Relaxed structures: Pm-3m TmAu(110) on P-31m Ta2N(10-10)

3 cells of TmAu(110) on 2 of Ta2N(10-10), with [1-10] along [0001]; the film is strained by +0.3% and −0.8% in the plane and +0.3% along its normal. The learned potential PET-MAD placed the film on the substrate, for up to three pairs of terminations. DFT then relaxed up to 6 Å on each side of the interface, with the rest of the substrate held and the rest of the film rigid, and the same atoms of each slab alone.

The interface (15 Au, 18 N, 36 Ta and 15 Tm atoms), relaxed in r2SCAN+rVV10:
84
Lattice="4.9232 0 0 0 10.5583 0 0 0 38.4" pbc="T T F"
N 2.459 2.641 6.719
N 2.459 7.92 6.719
Ta 3.489 0.927 6.873
Ta 1.423 4.347 6.865
Ta 3.489 6.206 6.873
Ta 1.423 9.627 6.865
N 0 0.001 8.179
Ta 1.209 1.736 8.249
Ta 3.714 3.539 8.246
N 0 5.28 8.179
Ta 1.209 7.015 8.249
Ta 3.714 8.819 8.246
Ta 3.705 0.862 9.778
N 2.462 2.643 9.772
Ta 1.208 4.417 9.778
Ta 3.705 6.142 9.778
N 2.462 7.922 9.772
Ta 1.208 9.696 9.778
Ta 1.22 1.767 11.306
Ta 3.703 3.51 11.303
N 2.462 5.278 11.302
Ta 1.22 7.046 11.306
Ta 3.703 8.789 11.303
N 2.462 10.557 11.302
Ta 3.71 0.88 12.827
N 0 2.64 12.827
Ta 1.213 4.399 12.827
Ta 3.71 6.159 12.827
N 0 7.919 12.827
Ta 1.213 9.678 12.827
N 2.462 0 14.334
Ta 1.219 1.776 14.343
Ta 3.714 3.523 14.361
N 2.466 5.281 14.369
Ta 1.208 7.038 14.363
Ta 3.696 8.784 14.35
Ta 1.188 9.684 15.832
Ta 3.684 0.87 15.871
N 2.481 2.669 15.873
Ta 1.206 4.421 15.899
Ta 3.696 6.147 15.927
N 2.449 7.915 15.885
N 4.87 0.004 17.365
Ta 1.182 1.788 17.376
Ta 3.713 8.787 17.422
Ta 3.723 3.533 17.453
N 4.89 5.314 17.527
Ta 1.197 7.061 17.465
Ta 1.408 9.772 18.66
Ta 3.709 0.936 18.844
Ta 1.416 4.376 18.788
N 2.448 2.584 18.887
N 2.436 7.99 18.946
Ta 3.538 6.242 18.975
Tm 1.506 1.669 20.812
Au 4.283 3.668 20.782
Au 4.469 10.084 21.108
Tm 1.968 8.37 21.211
Au 4.42 6.697 21.548
Tm 1.794 4.95 21.658
Tm 4.084 1.464 23.41
Tm 4.182 4.908 23.842
Tm 4.181 8.551 23.759
Au 1.643 10.321 23.769
Au 1.66 3.065 23.89
Au 1.64 6.83 23.862
Tm 1.722 1.433 26.218
Au 4.184 3.193 26.218
Tm 1.722 4.952 26.218
Au 4.184 6.712 26.218
Tm 1.722 8.472 26.218
Au 4.184 10.232 26.218
Tm 4.181 1.437 28.767
Tm 4.181 4.956 28.767
Tm 4.181 8.475 28.767
Au 1.721 3.199 28.997
Au 1.721 6.718 28.997
Au 1.721 10.238 28.997
Au 4.178 3.2 31.147
Au 4.178 6.72 31.147
Au 4.178 10.239 31.147
Tm 1.718 1.442 31.482
Tm 1.718 4.961 31.482
Tm 1.718 8.48 31.482

The strained slab of Pm-3m TmAu(110) alone (15 Au and 15 Tm atoms), relaxed in r2SCAN+rVV10:
30
Lattice="4.9232 0 0 0 10.5583 0 0 0 24" pbc="T T F"
Tm 1.667 1.449 6.99
Tm 1.667 4.969 6.99
Tm 1.667 8.488 6.99
Au 4.129 3.208 7.249
Au 4.128 6.728 7.249
Au 4.129 10.247 7.249
Au 1.668 3.209 9.436
Au 1.667 6.729 9.436
Au 1.667 10.248 9.435
Tm 4.129 1.449 9.526
Tm 4.129 4.968 9.526
Tm 4.129 8.488 9.526
Tm 1.669 1.445 11.985
Au 4.13 3.205 11.985
Tm 1.669 4.965 11.985
Au 4.13 6.724 11.985
Tm 1.669 8.484 11.985
Au 4.13 10.244 11.985
Tm 4.128 1.449 14.534
Tm 4.128 4.968 14.534
Tm 4.128 8.488 14.534
Au 1.667 3.211 14.764
Au 1.667 6.731 14.764
Au 1.667 10.25 14.764
Au 4.125 3.212 16.915
Au 4.125 6.732 16.915
Au 4.125 10.251 16.915
Tm 1.665 1.454 17.249
Tm 1.665 4.973 17.249
Tm 1.665 8.492 17.249
